Relaxed crystal structures

W3Re4B3 (P63mc), relaxed in r2SCAN:
{"group": "P6_3mc", "cell": {"a": 7.556, "c": 4.958}, "sites": [["W", "6c", 0.4552, 0.5448, 0.318], ["Re", "6c", 0.1208, 0.8792, 0.0199], ["Re", "2b", "1/3", "2/3", 0.858], ["B", "6c", 0.1893, 0.8107, 0.617]]}

W3Ru4B3 (P63mc), relaxed in r2SCAN:
{"group": "P6_3mc", "cell": {"a": 7.407, "c": 5.024}, "sites": [["W", "6c", 0.4567, 0.5433, 0.318], ["Ru", "6c", 0.1214, 0.8786, 0.0129], ["Ru", "2b", "1/3", "2/3", 0.8571], ["B", "6c", 0.1888, 0.8112, 0.625]]}

W3Os4B3 (P63mc), relaxed in r2SCAN:
{"group": "P6_3mc", "cell": {"a": 7.448, "c": 5.037}, "sites": [["W", "6c", 0.4564, 0.5436, 0.318], ["Os", "6c", 0.121, 0.879, 0.0141], ["Os", "2b", "1/3", "2/3", 0.8627], ["B", "6c", 0.19, 0.81, 0.6243]]}

W2RuB2 (Immm), relaxed in r2SCAN:
{"group": "Immm", "cell": {"a": 7.43, "b": 4.811, "c": 3.117}, "sites": [["Ru", "2a", 0, 0, 0], ["W", "4f", 0.1959, 0.5, 0], ["B", "4h", 0, 0.3156, 0.5]]}

W2RuB (Cmcm), relaxed in r2SCAN:
{"group": "Cmcm", "cell": {"a": 2.883, "b": 9.608, "c": 7.32}, "sites": [["W", "8f", 0, 0.133, 0.0614], ["Ru", "4c", 0, 0.4272, 0.25], ["B", "4c", 0, 0.7548, 0.25]]}

WRu2B (Cmcm), relaxed in r2SCAN:
{"group": "Cmcm", "cell": {"a": 2.88, "b": 9.185, "c": 7.304}, "sites": [["Ru", "8f", 0, 0.1345, 0.0634], ["W", "4c", 0, 0.4284, 0.25], ["B", "4c", 0, 0.732, 0.25]]}

WRu2B (C2/m), relaxed in r2SCAN:
{"group": "C2/m", "cell": {"a": 9.372, "b": 2.83, "c": 7.343, "beta": 95.41}, "sites": [["Ru", "4i", 0.1436, 0, 0.0812], ["Ru", "4i", 0.1292, 0, 0.4579], ["W", "4i", 0.4323, 0, 0.232], ["B", "4i", 0.7335, 0, 0.2794]]}

W2Ru5B3 (Cmc21), relaxed in r2SCAN:
{"group": "Cmc2_1", "cell": {"a": 7.436, "b": 12.799, "c": 4.931}, "sites": [["W", "8b", 0.6837, 0.2274, 0.318], ["Ru", "4a", 0, 0.5459, 0.353], ["Ru", "4a", 0, 0.8786, 0.0251], ["Ru", "8b", 0.1807, 0.061, 0.0255], ["Ru", "4a", 0, 0.6668, 0.8625], ["B", "4a", 0, 0.8108, 0.6288], ["B", "8b", 0.2825, 0.0945, 0.6366]]}
